Relaxed crystal structures

Fe2O3 (R-3c), relaxed in PBE+U:
{"group": "R-3c", "cell": {"a": 5.097, "c": 13.94}, "sites": [["Fe", "12c", 0, 0, 0.3555], ["O", "18e", 0.306, 0, 0.25]]}
